Relaxed structures: W(110) on Ta2C(0001) (anti-CdI2 structure)

The metal film is strained to fit the substrate, and the learned potential PET-MAD placed it. DFT then relaxed the substrate's upper half and the film's two nearest planes, with the rest of the film rigid.

The substrate's slab alone (10 C and 20 Ta atoms), relaxed in r2SCAN+rVV10:
30
Lattice="-4.6542 2.6871 0 -1.5514 -8.0614 0 0 0 27.6225" pbc="T T F"
Ta -4.653 -4.479 5.5
Ta -1.55 -4.479 5.5
Ta -3.101 -1.792 5.5
Ta -4.653 0.895 5.5
Ta -1.55 0.895 5.5
C -3.102 -5.375 6.71
C -4.654 -2.688 6.71
C -1.551 -2.687 6.71
C -3.102 0 6.71
C -4.654 2.687 6.71
Ta -1.551 -6.27 7.956
Ta -3.103 -3.583 7.956
Ta -4.654 -0.896 7.956
Ta -1.551 -0.896 7.956
Ta -3.103 1.791 7.956
Ta -4.656 -4.478 10.432
Ta -1.554 -4.478 10.432
Ta -3.105 -1.791 10.432
Ta -4.656 0.896 10.432
Ta -1.554 0.896 10.432
C -3.103 -5.374 11.675
C -4.654 -2.687 11.675
C -1.552 -2.687 11.675
C -3.103 0 11.675
C 0 0 11.675
Ta -1.551 -6.27 12.886
Ta -3.102 -3.582 12.886
Ta -4.654 -0.895 12.886
Ta -1.551 -0.895 12.886
Ta -3.102 1.792 12.886

The strained film alone (24 W atoms), relaxed in r2SCAN+rVV10:
24
Lattice="-4.6542 2.6871 0 -1.5514 -8.0614 0 0 0 27.6225" pbc="T T F"
W -3.285 -5.416 15.089
W -5.612 -4.073 15.089
W -2.767 -2.729 15.089
W -5.094 -1.386 15.089
W -2.25 -0.042 15.089
W -4.577 1.302 15.089
W -2.386 -7.432 17.267
W -4.714 -6.088 17.267
W -1.869 -4.745 17.267
W -4.196 -3.401 17.267
W -1.352 -2.058 17.267
W -3.679 -0.714 17.267
W -3.295 -5.417 19.509
W -5.622 -4.073 19.509
W -2.778 -2.73 19.509
W -5.105 -1.386 19.509
W -2.26 -0.043 19.509
W -4.588 1.301 19.509
W -2.39 -7.432 21.745
W -4.717 -6.089 21.745
W -1.873 -4.745 21.745
W -4.2 -3.401 21.745
W -1.356 -2.058 21.745
W -3.683 -0.714 21.745
